Relaxed structures: P63/mmc LiNbO2(0001) on Pca21 HfO2(210)

8 cells of LiNbO2(0001) on 1 of HfO2(210), with [01-10] along [001]; the film is strained by +0.4% and −2.4% in the plane and +0.4% along its normal. The learned potential PET-MAD placed the film on the substrate, for up to three pairs of terminations. DFT then relaxed up to 6 Å on each side of the interface, with the rest of the substrate held and the rest of the film rigid, and the same atoms of each slab alone.

The strained slab of P63/mmc LiNbO2(0001) alone (32 Li, 32 Nb and 64 O atoms), relaxed in r2SCAN+rVV10:
128
Lattice="5.0371 0 0 0 11.3077 0 0 0 33.6" pbc="T T F"
Li 4.223 2.5 6.753
Li 1.733 6.5 6.766
Li 4.245 8.008 6.781
Li 4.219 10.886 6.759
O 0.014 0.984 7.641
O 2.594 7.989 7.643
O 0.02 9.444 7.633
O 2.612 2.386 7.725
O 0.044 3.791 7.732
O 2.571 5.216 7.736
O 0.084 6.635 7.657
O 2.61 10.857 7.705
Nb 3.411 0.969 9.028
Nb 0.911 2.379 8.995
Nb 3.412 3.801 9.029
Nb 0.894 5.194 9.017
Nb 3.428 6.607 9.031
Nb 0.911 8.044 9.004
Nb 3.409 9.444 9.014
Nb 0.911 10.864 8.967
O 0.073 0.953 10.328
O 0.07 6.631 10.348
O 2.578 8.035 10.35
O 0.065 9.456 10.325
O 2.566 10.851 10.339
O 2.572 2.378 10.356
O 0.061 3.785 10.352
O 2.57 5.213 10.364
Li 1.743 0.966 11.605
Li 4.275 2.379 11.609
Li 1.749 3.787 11.613
Li 4.274 5.201 11.621
Li 1.75 6.618 11.614
Li 4.275 8.033 11.615
Li 1.751 9.452 11.611
Li 4.284 10.862 11.607
O 3.448 0.965 12.891
O 0.93 2.378 12.891
O 3.448 3.792 12.891
O 0.93 5.205 12.891
O 3.448 6.619 12.891
O 0.93 8.032 12.891
O 3.448 9.446 12.891
O 0.93 10.859 12.891
Nb 0.083 0.964 14.222
Nb 2.601 2.377 14.222
Nb 0.083 3.791 14.222
Nb 2.601 5.204 14.222
Nb 0.083 6.617 14.222
Nb 2.601 8.031 14.222
Nb 0.083 9.444 14.222
Nb 2.601 10.858 14.222
O 3.449 0.963 15.552
O 0.93 2.376 15.552
O 3.449 3.79 15.552
O 0.93 5.203 15.552
O 3.449 6.617 15.552
O 0.93 8.03 15.552
O 3.449 9.444 15.552
O 0.93 10.857 15.552
Li 1.76 0.963 16.824
Li 4.279 2.377 16.824
Li 1.76 3.79 16.824
Li 4.279 5.204 16.824
Li 1.76 6.617 16.824
Li 4.279 8.031 16.824
Li 1.76 9.444 16.824
Li 4.279 10.858 16.824
O 0.072 0.963 18.098
O 2.591 2.376 18.098
O 0.072 3.789 18.098
O 2.591 5.203 18.098
O 0.072 6.616 18.098
O 2.591 8.03 18.098
O 0.072 9.443 18.098
O 2.591 10.857 18.098
Nb 3.437 0.962 19.427
Nb 0.918 2.375 19.427
Nb 3.437 3.789 19.427
Nb 0.918 5.202 19.427
Nb 3.437 6.616 19.427
Nb 0.918 8.029 19.427
Nb 3.437 9.443 19.427
Nb 0.918 10.856 19.427
O 0.072 0.963 20.756
O 2.591 2.377 20.756
O 0.072 3.79 20.756
O 2.591 5.204 20.756
O 0.072 6.617 20.756
O 2.591 8.031 20.756
O 0.072 9.444 20.756
O 2.591 10.857 20.756
Li 1.75 0.963 22.024
Li 4.29 2.378 22.031
Li 1.75 3.79 22.024
Li 4.29 5.204 22.031
Li 1.75 6.617 22.024
Li 4.29 8.031 22.031
Li 1.75 9.444 22.024
Li 4.29 10.858 22.031
O 3.474 0.967 23.265
O 0.918 2.38 23.299
O 3.474 3.794 23.265
O 0.918 5.207 23.299
O 3.474 6.62 23.265
O 0.918 8.034 23.299
O 3.474 9.447 23.265
O 0.918 10.861 23.299
Nb 0.079 0.965 24.649
Nb 2.619 2.378 24.581
Nb 0.079 3.792 24.649
Nb 2.619 5.205 24.581
Nb 0.079 6.618 24.649
Nb 2.619 8.032 24.581
Nb 0.079 9.445 24.649
Nb 2.619 10.859 24.581
O 3.432 0.964 25.902
O 3.432 3.791 25.902
O 3.432 6.618 25.902
O 3.432 9.445 25.902
O 0.966 2.378 25.976
O 0.966 5.204 25.976
O 0.966 8.031 25.976
O 0.966 10.858 25.976
Li 1.832 0.966 26.814
Li 1.832 3.793 26.814
Li 1.832 6.619 26.814
Li 1.832 9.446 26.814
